Relaxed surfaces of Cu2HgSnTe3Se (Cm)

Miller indices refer to the conventional cell with roughly a = 8.8 Å, b = 8.8 Å, c = 7.5 Å, beta = 125.5°. A slab's termination, or an adsorbate's site, needn't be the most stable one. Unless it was free, the lattice is the bulk crystal's, which may come from another functional.

A (110) slab (8 Cu, 4 Hg, 4 Se, 4 Sn and 12 Te atoms), relaxed in r2SCAN+rVV10 with the first 14 atoms held:
32
Lattice="7.4071 0 0 -2.3942 11.177 0 0 0 25.224" pbc="T T F"
Te 0.155 3.313 10.412
Te 2.661 8.902 10.412
Cu 2.518 4.001 11.115
Cu 5.024 9.59 11.115
Te 3.453 1.746 11.957
Te -1.448 7.335 11.957
Hg 6.146 2.279 12.612
Hg 1.245 7.868 12.612
Te 2.661 5.503 13.178
Te -2.239 11.092 13.178
Cu 2.518 0.464 13.994
Cu 5.024 6.052 13.994
Se 6.05 3.994 14.718
Se 1.149 9.582 14.718
Te 4.839 1.055 7.462
Te 0.089 6.379 7.663
Hg -0.844 8.766 8.242
Cu 6.796 1.465 8.911
Se 3.519 4.91 9.123
Cu 2.16 6.806 9.104
Se -1.347 10.939 9.342
Sn 3.711 0.123 9.708
Sn 5.891 5.477 9.849
Sn 3.714 9.725 15.179
Sn 1.145 4.636 15.345
Te 2.807 2.325 15.802
Cu 0.118 7.937 16.009
Cu 5.374 2.286 16.141
Te 5.076 7.536 16.118
Hg 0.809 1.108 16.996
Te 5.792 0.236 17.512
Te 1.177 6.208 17.496

A (110) slab (8 Cu, 4 Hg, 4 Se, 4 Sn and 12 Te atoms), relaxed in r2SCAN+rVV10 with the first 21 atoms held:
32
Lattice="7.4071 0 0 -2.3942 11.177 0 0 0 25.224" pbc="T T F"
Te 4.839 1.055 6.212
Te 0.089 6.379 6.413
Hg -0.844 8.766 6.992
Cu 6.796 1.465 7.661
Se 3.519 4.91 7.873
Cu 2.16 6.806 7.854
Se -1.347 10.939 8.092
Sn 3.711 0.123 8.458
Sn 5.891 5.477 8.599
Te 0.155 3.313 9.162
Te 2.661 8.902 9.162
Cu 2.518 4.001 9.865
Cu 5.024 9.59 9.865
Te 3.453 1.746 10.707
Te -1.448 7.335 10.707
Hg 6.146 2.279 11.362
Hg 1.245 7.868 11.362
Te 2.661 5.503 11.928
Te -2.239 11.092 11.928
Cu 2.518 0.464 12.744
Cu 5.024 6.052 12.744
Se 6.158 3.989 13.439
Se 1.091 9.582 13.445
Sn 3.673 9.713 13.901
Sn 1.216 4.642 14.127
Te 2.87 2.333 14.562
Cu 0.072 7.94 14.749
Cu 5.456 2.29 14.86
Te 5.036 7.526 14.864
Hg 0.852 1.075 15.684
Te 5.831 0.232 16.234
Te 1.147 6.238 16.257

A (110) slab with O added as an adsorbate (8 Cu, 4 Hg, 1 O, 4 Se, 4 Sn and 12 Te atoms), relaxed in r2SCAN+rVV10 with the first 21 atoms held:
33
Lattice="7.4071 0 0 -2.3942 11.177 0 0 0 25.224" pbc="T T F"
Te 5.792 0.236 6.462
Te 1.177 6.208 6.478
Hg 0.809 1.108 6.979
Cu 5.374 2.286 7.833
Te 5.076 7.536 7.856
Cu 0.118 7.937 7.965
Te 2.807 2.325 8.172
Sn 1.145 4.636 8.629
Sn 3.714 9.725 8.795
Se 6.05 3.994 9.256
Se 1.149 9.582 9.256
Cu 2.518 0.464 9.98
Cu 5.024 6.052 9.98
Te 2.661 5.503 10.796
Te -2.239 11.092 10.796
Hg 6.146 2.279 11.362
Hg 1.245 7.868 11.362
Te 3.453 1.746 12.017
Te -1.448 7.335 12.017
Cu 2.518 4.001 12.859
Cu 5.024 9.59 12.859
Te 0.139 3.285 13.562
Te 2.753 8.646 13.606
Sn 5.936 5.469 14.135
O 1.212 9.718 14.262
Sn 3.342 0.521 14.49
Se -1.613 11.042 14.733
Cu 2.279 6.541 14.803
Se 3.638 4.684 14.879
Cu 6.571 1.603 15.149
Hg -0.765 8.815 15.586
Te 0.177 6.427 16.229
Te 4.681 1.225 16.686

A (110) slab with O added as an adsorbate (8 Cu, 4 Hg, 1 O, 4 Se, 4 Sn and 12 Te atoms), relaxed in r2SCAN+rVV10 with the first 21 atoms held:
33
Lattice="7.4071 0 0 -2.3942 11.177 0 0 0 25.224" pbc="T T F"
Te 4.839 1.055 6.212
Te 0.089 6.379 6.413
Hg -0.844 8.766 6.992
Cu 6.796 1.465 7.661
Se 3.519 4.91 7.873
Cu 2.16 6.806 7.854
Se -1.347 10.939 8.092
Sn 3.711 0.123 8.458
Sn 5.891 5.477 8.599
Te 0.155 3.313 9.162
Te 2.661 8.902 9.162
Cu 2.518 4.001 9.865
Cu 5.024 9.59 9.865
Te 3.453 1.746 10.707
Te -1.448 7.335 10.707
Hg 6.146 2.279 11.362
Hg 1.245 7.868 11.362
Te 2.661 5.503 11.928
Te -2.239 11.092 11.928
Cu 2.518 0.464 12.744
Cu 5.024 6.052 12.744
Se 1.167 9.597 13.331
Se 6.137 4.057 13.401
Sn 3.683 9.802 13.953
Sn 1.115 4.81 14.174
Cu 5.557 2.325 14.821
Te 3.033 1.778 14.861
Te 4.992 7.552 14.886
Cu -0.059 8.329 14.879
O 1.653 3.138 15.103
Hg -0.968 10.722 15.608
Te 6.156 0.326 16.164
Te 1.109 6.538 16.213

A (110) slab with S added as an adsorbate (8 Cu, 4 Hg, 1 S, 4 Se, 4 Sn and 12 Te atoms), relaxed in r2SCAN+rVV10 with the first 21 atoms held:
33
Lattice="7.4071 0 0 -2.3942 11.177 0 0 0 25.224" pbc="T T F"
Te 5.792 0.236 6.462
Te 1.177 6.208 6.478
Hg 0.809 1.108 6.979
Cu 5.374 2.286 7.833
Te 5.076 7.536 7.856
Cu 0.118 7.937 7.965
Te 2.807 2.325 8.172
Sn 1.145 4.636 8.629
Sn 3.714 9.725 8.795
Se 6.05 3.994 9.256
Se 1.149 9.582 9.256
Cu 2.518 0.464 9.98
Cu 5.024 6.052 9.98
Te 2.661 5.503 10.796
Te -2.239 11.092 10.796
Hg 6.146 2.279 11.362
Hg 1.245 7.868 11.362
Te 3.453 1.746 12.017
Te -1.448 7.335 12.017
Cu 2.518 4.001 12.859
Cu 5.024 9.59 12.859
Te 0.098 3.365 13.583
Te 2.69 8.836 13.558
Sn 5.848 5.563 14.194
Sn 1.307 11.161 14.17
Se -1.203 10.721 14.639
Cu 7.114 1.316 14.924
Se 3.446 4.95 14.872
Cu 2.08 6.861 14.999
Te -0.111 6.693 16.314
Hg 5.453 8.709 16.385
Te 5.291 0.679 16.475
S 3.353 9.616 17.244

A (110) slab with S added as an adsorbate (8 Cu, 4 Hg, 1 S, 4 Se, 4 Sn and 12 Te atoms), relaxed in r2SCAN+rVV10 with the first 21 atoms held:
33
Lattice="7.4071 0 0 -2.3942 11.177 0 0 0 25.224" pbc="T T F"
Te 4.839 1.055 6.212
Te 0.089 6.379 6.413
Hg -0.844 8.766 6.992
Cu 6.796 1.465 7.661
Se 3.519 4.91 7.873
Cu 2.16 6.806 7.854
Se -1.347 10.939 8.092
Sn 3.711 0.123 8.458
Sn 5.891 5.477 8.599
Te 0.155 3.313 9.162
Te 2.661 8.902 9.162
Cu 2.518 4.001 9.865
Cu 5.024 9.59 9.865
Te 3.453 1.746 10.707
Te -1.448 7.335 10.707
Hg 6.146 2.279 11.362
Hg 1.245 7.868 11.362
Te 2.661 5.503 11.928
Te -2.239 11.092 11.928
Cu 2.518 0.464 12.744
Cu 5.024 6.052 12.744
Se 6.073 3.999 13.341
Se 1.035 9.486 13.53
Sn 1.195 4.353 13.895
Sn 3.628 9.874 13.994
Te 2.907 2.245 14.695
Cu -0.106 7.782 14.759
Te 4.805 7.54 14.867
Cu 5.514 2.948 15.404
Hg 0.631 1.749 16.076
Te 5.696 0.415 16.226
Te 0.882 5.89 16.185
S -0.648 4.116 16.97

A (110) slab (8 Cu, 4 Hg, 4 Se, 4 Sn and 12 Te atoms), relaxed in HSE06+D4 with the first 21 atoms held:
32
Lattice="7.4071 0 0 -2.3942 11.177 0 0 0 25.224" pbc="T T F"
Te 5.792 0.236 6.462
Te 1.177 6.208 6.478
Hg 0.809 1.108 6.979
Cu 5.374 2.286 7.833
Te 5.076 7.536 7.856
Cu 0.118 7.937 7.965
Te 2.807 2.325 8.172
Sn 1.145 4.636 8.629
Sn 3.714 9.725 8.795
Se 6.05 3.994 9.256
Se 1.149 9.582 9.256
Cu 2.518 0.464 9.98
Cu 5.024 6.052 9.98
Te 2.661 5.503 10.796
Te -2.239 11.092 10.796
Hg 6.146 2.279 11.362
Hg 1.245 7.868 11.362
Te 3.453 1.746 12.017
Te -1.448 7.335 12.017
Cu 2.518 4.001 12.859
Cu 5.024 9.59 12.859
Te 0.116 3.324 13.533
Te 2.606 8.946 13.568
Sn 5.882 5.48 14.076
Sn 3.701 0.152 14.242
Se -1.307 10.937 14.629
Se 3.556 4.916 14.846
Cu 2.16 6.813 14.872
Cu 6.789 1.494 15.097
Hg -0.834 8.766 15.707
Te 0.018 6.364 16.274
Te 4.786 1.045 16.499

A (110) slab with O added as an adsorbate (8 Cu, 4 Hg, 1 O, 4 Se, 4 Sn and 12 Te atoms), relaxed in HSE06+D4 with the first 21 atoms held:
33
Lattice="7.4071 0 0 -2.3942 11.177 0 0 0 25.224" pbc="T T F"
Te 5.792 0.236 6.462
Te 1.177 6.208 6.478
Hg 0.809 1.108 6.979
Cu 5.374 2.286 7.833
Te 5.076 7.536 7.856
Cu 0.118 7.937 7.965
Te 2.807 2.325 8.172
Sn 1.145 4.636 8.629
Sn 3.714 9.725 8.795
Se 6.05 3.994 9.256
Se 1.149 9.582 9.256
Cu 2.518 0.464 9.98
Cu 5.024 6.052 9.98
Te 2.661 5.503 10.796
Te -2.239 11.092 10.796
Hg 6.146 2.279 11.362
Hg 1.245 7.868 11.362
Te 3.453 1.746 12.017
Te -1.448 7.335 12.017
Cu 2.518 4.001 12.859
Cu 5.024 9.59 12.859
Te 0.115 3.32 13.531
Te 2.732 8.662 13.573
Sn 5.925 5.482 14.089
O 1.267 9.749 14.292
Sn 3.356 0.542 14.467
Se -1.576 11.074 14.719
Cu 2.272 6.552 14.799
Se 3.67 4.703 14.874
Cu 6.571 1.656 15.172
Hg -0.773 8.85 15.554
Te 0.102 6.452 16.187
Te 4.625 1.288 16.665

A (110) slab with S added as an adsorbate (8 Cu, 4 Hg, 1 S, 4 Se, 4 Sn and 12 Te atoms), relaxed in HSE06+D4 with the first 21 atoms held:
33
Lattice="7.4071 0 0 -2.3942 11.177 0 0 0 25.224" pbc="T T F"
Te 5.792 0.236 6.462
Te 1.177 6.208 6.478
Hg 0.809 1.108 6.979
Cu 5.374 2.286 7.833
Te 5.076 7.536 7.856
Cu 0.118 7.937 7.965
Te 2.807 2.325 8.172
Sn 1.145 4.636 8.629
Sn 3.714 9.725 8.795
Se 6.05 3.994 9.256
Se 1.149 9.582 9.256
Cu 2.518 0.464 9.98
Cu 5.024 6.052 9.98
Te 2.661 5.503 10.796
Te -2.239 11.092 10.796
Hg 6.146 2.279 11.362
Hg 1.245 7.868 11.362
Te 3.453 1.746 12.017
Te -1.448 7.335 12.017
Cu 2.518 4.001 12.859
Cu 5.024 9.59 12.859
Te 0.062 3.423 13.542
Te 2.666 8.85 13.522
Sn 1.293 11.143 14.106
Sn 5.834 5.589 14.161
Se -1.183 10.762 14.627
Cu -0.293 1.372 14.901
Se 3.48 4.965 14.868
Cu 2.076 6.884 15.004
Te -0.169 6.7 16.286
Hg 5.477 8.766 16.323
Te 5.231 0.657 16.39
S 3.337 9.614 17.137
